Relaxed structures from a DFT study of the gas-phase abstraction WH2Cp2 + Cl → WHCp2 + HCl

They can include metastable forms and fragments. Learned potentials proposed many of the starting structures.

The products' complex (10 C, 1 Cl, 12 H and 1 W atoms, doublet), relaxed in ωB97X-D3(BJ):
24
pbc="F F F"
W -0.046 0.209 -0.139
C -0.514 -1.905 -0.909
H 0.075 -2.789 -0.67
C -1.61 -1.368 -0.149
H -2.017 -1.794 0.766
C -2.125 -0.218 -0.853
H -2.995 0.374 -0.576
C -1.345 -0.065 -2.045
H -1.467 0.714 -2.797
C -0.369 -1.095 -2.069
H 0.395 -1.225 -2.834
C -0.594 1.665 1.472
H -1.58 2.115 1.573
C 0.534 2.249 0.809
H 0.539 3.184 0.251
C 1.647 1.387 0.992
H 2.642 1.543 0.579
C 1.246 0.26 1.762
H 1.892 -0.553 2.087
C -0.148 0.43 2.07
H -0.746 -0.23 2.696
H 1.346 0.306 -1.134
H 2.121 -1.164 -0.459
Cl 3.119 -2.029 -0.42

The reactants' complex (10 C, 1 Cl, 12 H and 1 W atoms, doublet), relaxed in ωB97X-D3(BJ):
24
pbc="F F F"
W -0.293 -0.013 -0.035
C -0.541 0.325 -2.333
H -1.387 -0.096 -2.871
C 0.713 -0.314 -2.15
H 0.962 -1.315 -2.492
C 1.521 0.533 -1.345
H 2.539 0.321 -1.023
C 0.781 1.728 -1.062
H 1.131 2.59 -0.497
C -0.486 1.603 -1.698
H -1.278 2.348 -1.692
C 1.217 -0.571 1.612
H 2.288 -0.596 1.416
C 0.468 0.573 2.042
H 0.86 1.568 2.244
C -0.883 0.156 2.21
H -1.706 0.783 2.547
C -0.972 -1.221 1.846
H -1.874 -1.829 1.822
C 0.331 -1.678 1.519
H 0.576 -2.677 1.169
H -1.491 1.112 0.261
H -1.855 -0.544 -0.392
Cl -0.622 -2.787 -1.1
